Relaxed crystal structures

LaIrH5 (Immm), relaxed in r2SCAN:
{"group": "Immm", "cell": {"a": 4.016, "b": 4.922, "c": 6.962}, "sites": [["La", "2a", 0, 0, 0], ["Ir", "2c", 0.5, 0.5, 0], ["H", "2d", 0.5, 0, 0.5], ["H", "8l", 0, 0.2454, 0.3356]]}

LaMg2H7 (P41212), relaxed in r2SCAN:
{"group": "P4_12_12", "cell": {"a": 6.541, "c": 9.877}, "sites": [["La", "4a", 0.1686, 0.1686, 0], ["Mg", "8b", 0.1934, 0.4968, 0.6027], ["H", "8b", 0.4039, 0.2818, 0.5932], ["H", "8b", 0.3398, 0.2278, 0.8022], ["H", "8b", 0.9206, 0.4643, 0.5175], ["H", "4a", 0.9078, 0.9078, 0]]}

LaIrH6 (R-3m), relaxed in r2SCAN:
{"group": "R-3m", "cell": {"a": 6.554, "c": 6.255}, "sites": [["La", "3b", 0, 0, 0.5], ["Ir", "3a", 0, 0, 0], ["H", "18h", 0.1172, -0.1172, 0.1596]]}

LaIrH6 (R-3m), relaxed in r2SCAN:
{"group": "R-3m", "cell": {"a": 4.673, "c": 11.922}, "sites": [["La", "3b", 0, 0, 0.5], ["Ir", "3a", 0, 0, 0], ["H", "18h", -0.1712, 0.1712, 0.0758]]}

LaCoH6 (R-3m), relaxed in r2SCAN:
{"group": "R-3m", "cell": {"a": 4.535, "c": 11.36}, "sites": [["La", "3b", 0, 0, 0.5], ["Co", "3a", 0, 0, 0], ["H", "18h", -0.1618, 0.1618, 0.0728]]}

LaBe2H7 (R-3m), relaxed in r2SCAN:
{"group": "R-3m", "cell": {"a": 4.493, "c": 18.675}, "sites": [["La", "3b", 0, 0, 0.5], ["Be", "6c", 0, 0, 0.0752], ["H", "3a", 0, 0, 0], ["H", "18h", -0.1673, 0.1673, 0.1038]]}

LaBe2H7 (R-3), relaxed in r2SCAN:
{"group": "R-3", "cell": {"a": 6.132, "c": 8.41}, "sites": [["La", "3b", 0, 0, 0.5], ["Be", "6c", 0, 0, 0.1635], ["H", "3a", 0, 0, 0], ["H", "18f", 0.1804, -0.0485, 0.2376]]}

LaBe2H7 (Cm), relaxed in r2SCAN:
{"group": "Cm", "cell": {"a": 5.83, "b": 6.383, "c": 4.726, "beta": 99.52}, "sites": [["La", "2a", 0, 0, 0], ["Be", "2a", 0.3368, 0, 0.6253], ["Be", "2a", 0.601, 0, 0.3465], ["H", "2a", 0.0639, 0, 0.5149], ["H", "2a", 0.3537, 0, 0.3086], ["H", "2a", 0.6293, 0, 0.6538], ["H", "4b", 0.1862, 0.3238, 0.212], ["H", "4b", 0.3196, 0.174, 0.8157]]}

LaBe2H7 (Pa-3), relaxed in r2SCAN:
{"group": "Pa-3", "cell": {"a": 7.191}, "sites": [["La", "4a", 0, 0, 0], ["Be", "8c", 0.388, 0.388, 0.388], ["H", "4b", 0.5, 0.5, 0.5], ["H", "24d", 0.2733, 0.2769, 0.5021]]}

LaBe2H7 (C2/m), relaxed in r2SCAN:
{"group": "C2/m", "cell": {"a": 5.845, "b": 6.38, "c": 9.422, "beta": 99.41}, "sites": [["La", "2a", 0, 0, 0], ["La", "2c", 0, 0, 0.5], ["Be", "4i", 0.342, 0, 0.3134], ["Be", "4i", 0.3963, 0, 0.8279], ["H", "4i", 0.0705, 0, 0.2557], ["H", "4i", 0.3576, 0, 0.1512], ["H", "4i", 0.3691, 0, 0.6747], ["H", "8j", 0.1773, 0.3257, 0.5931], ["H", "8j", 0.1902, 0.324, 0.1045]]}

LaBe2H7 (P21/m), relaxed in r2SCAN:
{"group": "P2_1/m", "cell": {"a": 5.832, "b": 6.383, "c": 4.725, "beta": 99.49}, "sites": [["La", "2e", 0.7524, 0.25, -0.0074], ["Be", "2e", 0.0889, 0.25, 0.618], ["Be", "2e", 0.3524, 0.25, 0.3389], ["H", "2e", 0.8158, 0.25, 0.5074], ["H", "2e", 0.1053, 0.25, 0.3011], ["H", "2e", 0.3804, 0.25, 0.6464], ["H", "4f", 0.437, 0.4259, 0.2044], ["H", "4f", 0.0708, 0.4244, 0.8084]]}

LaIrH6 (Pa-3), relaxed in r2SCAN:
{"group": "Pa-3", "cell": {"a": 6.712}, "sites": [["La", "4a", 0, 0, 0], ["Ir", "4b", 0.5, 0.5, 0.5], ["H", "24d", 0.3391, 0.3338, 0.5846]]}
